Relaxed structures: Im-3m Na(110) on P42/mnm IrO2(100)

9 cells of Na(110) on 8 of IrO2(100), with [1-1-1] along [01-1]; the film is strained by +0.7% and +0.7% in the plane and −0.4% along its normal. The learned potential PET-MAD placed the film on the substrate, for up to three pairs of terminations. DFT then relaxed up to 6 Å on each side of the interface, with the rest of the substrate held and the rest of the film rigid, and the same atoms of each slab alone.

The interface (Ir48Na36O96), relaxed in r2SCAN+rVV10:
180
Lattice="6.3177 8.9403 0 -6.3177 8.9403 0 0 0 38.4" pbc="T T F"
O -0.002 1.662 7.572
O -3.161 6.132 7.572
O -0.002 6.132 7.572
O 3.157 6.132 7.572
O -3.161 10.602 7.572
O -0.002 10.602 7.572
O 3.157 10.602 7.572
O -0.002 15.073 7.572
Ir -1.583 6.669 8.575
Ir 1.576 6.669 8.575
Ir -4.742 11.14 8.575
Ir -1.583 11.139 8.575
Ir 1.576 11.139 8.575
Ir 4.735 11.14 8.575
Ir -1.583 15.61 8.575
Ir 1.576 15.61 8.575
O -0.003 3.123 9.424
O -3.162 7.593 9.424
O -0.003 7.593 9.424
O 3.156 7.593 9.424
O -3.162 12.063 9.424
O -0.003 12.063 9.424
O 3.156 12.063 9.424
O -0.003 16.534 9.424
O -1.579 5.361 9.973
O 1.58 5.361 9.973
O -4.738 9.831 9.973
O -1.579 9.831 9.973
O 1.58 9.831 9.973
O 4.739 9.831 9.973
O -1.579 14.301 9.973
O 1.58 14.301 9.973
Ir 0 0.009 10.817
Ir -3.158 4.479 10.817
Ir 0 4.479 10.817
Ir 3.159 4.479 10.817
Ir -3.158 8.95 10.817
Ir 0 8.95 10.817
Ir 3.159 8.95 10.817
Ir 0 13.42 10.817
O -1.579 3.613 11.687
O 1.58 3.613 11.687
O -4.738 8.083 11.687
O -1.579 8.083 11.687
O 1.58 8.083 11.687
O 4.739 8.083 11.687
O -1.579 12.553 11.687
O 1.58 12.553 11.687
O -0.001 1.378 12.207
O -3.159 5.848 12.207
O 0 5.848 12.207
O 3.158 5.848 12.207
O -3.159 10.318 12.207
O 0 10.318 12.207
O 3.158 10.318 12.207
O -0.001 14.789 12.207
Ir -1.579 2.235 13.074
Ir 1.579 2.235 13.074
Ir -4.738 6.705 13.074
Ir -1.579 6.705 13.074
Ir 1.579 6.705 13.074
Ir 4.738 6.705 13.074
Ir -1.579 11.175 13.074
Ir 1.579 11.175 13.074
O 0 3.09 13.929
O -3.159 7.56 13.929
O 0 7.56 13.929
O 3.159 7.56 13.929
O -3.159 12.03 13.929
O 0 12.03 13.929
O 3.159 12.03 13.929
O 0 16.5 13.929
O -1.579 5.325 14.454
O 1.579 5.325 14.454
O -4.738 9.795 14.454
O -1.579 9.795 14.454
O 1.579 9.795 14.454
O 4.738 9.795 14.454
O -1.579 14.265 14.454
O 1.579 14.265 14.454
Ir -3.156 4.484 15.332
Ir 0 4.481 15.334
Ir 3.157 4.481 15.334
Ir -3.159 8.924 15.292
Ir -0.001 8.924 15.292
Ir 3.16 8.926 15.291
Ir -0.001 13.422 15.33
Ir 0 17.867 15.291
O -4.741 8.036 16.111
O -1.583 8.025 16.108
O 1.582 8.024 16.102
O 4.742 8.033 16.104
O -1.581 3.601 16.157
O 1.579 3.596 16.156
O -1.579 12.546 16.162
O 1.581 12.552 16.161
O -0.003 1.357 16.648
O -3.163 10.294 16.644
O -0.001 10.307 16.635
O 3.16 10.301 16.641
O -3.153 5.816 16.796
O 0.002 5.811 16.807
O 3.154 5.818 16.798
O 0 14.756 16.787
Ir -4.741 11.125 17.499
Ir -1.584 11.129 17.491
Ir 1.581 11.135 17.489
Ir 4.737 11.134 17.498
Ir -4.745 6.768 17.606
Ir -1.579 6.769 17.616
Ir 1.58 6.777 17.611
Ir 4.749 6.776 17.602
O -3.163 7.758 18.332
O 0 7.778 18.297
O 3.164 7.778 18.308
O 0.006 16.675 18.322
O -0.004 3.032 18.379
O -0.004 11.935 18.406
O -3.158 11.959 18.392
O 3.158 11.952 18.405
O -1.592 9.816 18.922
O 1.579 9.816 18.912
O -4.756 9.866 18.987
O 4.754 9.864 18.973
O 1.582 14.639 19.232
O -1.569 5.763 19.305
O 1.572 5.819 19.327
O -1.577 14.696 19.257
Ir -3.167 9.09 19.901
Ir -0.004 9.059 19.856
Ir 3.165 9.078 19.88
Ir -0.011 0.292 20.018
Na 1.566 3.267 19.974
Na -1.517 3.075 20.123
Na 1.572 11.936 20.125
Na -1.611 11.996 20.113
Ir -3.168 5.436 20.401
Ir 3.177 5.562 20.445
Ir 0.007 14.367 20.373
Ir -0.005 5.562 20.49
O -1.56 8.577 20.973
O 1.567 8.604 20.977
O -4.71 8.632 21.088
O 4.684 8.678 21.056
O 1.563 14.087 21.585
O -1.535 14.233 21.62
O -1.621 5.208 21.708
O 1.605 5.357 21.731
Na -3.085 7.487 22.229
Na -0.109 16.312 22.21
Na 3.091 7.662 22.336
Na 0.025 7.712 22.351
Na -5.079 10.263 22.572
Na -2.998 13.365 23.023
Na 2.993 13.26 23.057
Na 0.014 4.571 23.168
Na 4.694 9.67 25.347
Na 0.435 10.384 25.384
Na -0.576 14.618 25.548
Na 1.967 6.677 25.717
Na -1.965 7.44 25.686
Na -3.592 11.184 25.652
Na 0.497 1.574 28.437
Na 2.603 4.554 28.437
Na -0.907 5.547 28.437
Na -4.417 6.541 28.437
Na 4.709 7.534 28.437
Na 1.199 8.527 28.437
Na -2.311 9.521 28.437
Na 3.305 11.508 28.437
Na -0.205 12.501 28.437
Na -0.205 3.565 31.381
Na 1.901 6.545 31.381
Na -1.609 7.538 31.381
Na -5.118 8.532 31.381
Na 4.007 9.525 31.381
Na 0.497 10.518 31.381
Na -3.012 11.512 31.381
Na 2.603 13.498 31.381
Na -0.907 14.492 31.381

The strained slab of Im-3m Na(110) alone (Na36), relaxed in r2SCAN+rVV10:
36
Lattice="6.3177 8.9403 0 -6.3177 8.9403 0 0 0 22.4" pbc="T T F"
Na 0.596 1.88 6.847
Na 2.735 4.841 6.828
Na -0.753 5.903 6.836
Na -4.287 6.892 6.818
Na 4.818 7.832 6.792
Na 1.309 8.891 6.817
Na -0.064 12.852 6.845
Na -2.205 9.889 6.906
Na 3.448 11.864 6.857
Na -0.111 3.885 9.72
Na 1.987 6.873 9.713
Na -1.5 7.864 9.738
Na -4.997 8.871 9.716
Na 4.128 9.833 9.717
Na 0.597 10.849 9.737
Na 2.698 13.85 9.713
Na -0.818 14.844 9.738
Na -2.908 11.861 9.756
Na 0.595 1.915 12.665
Na 2.701 4.895 12.665
Na -0.808 5.888 12.665
Na -4.318 6.882 12.665
Na 4.807 7.875 12.665
Na 1.297 8.868 12.665
Na -2.212 9.862 12.665
Na 3.403 11.849 12.665
Na -0.107 12.842 12.665
Na -0.106 3.906 15.608
Na 2 6.886 15.608
Na -1.51 7.879 15.608
Na -5.02 8.873 15.608
Na 4.106 9.866 15.608
Na 0.596 10.859 15.608
Na -2.914 11.853 15.608
Na 2.702 13.839 15.608
Na -0.808 14.833 15.608
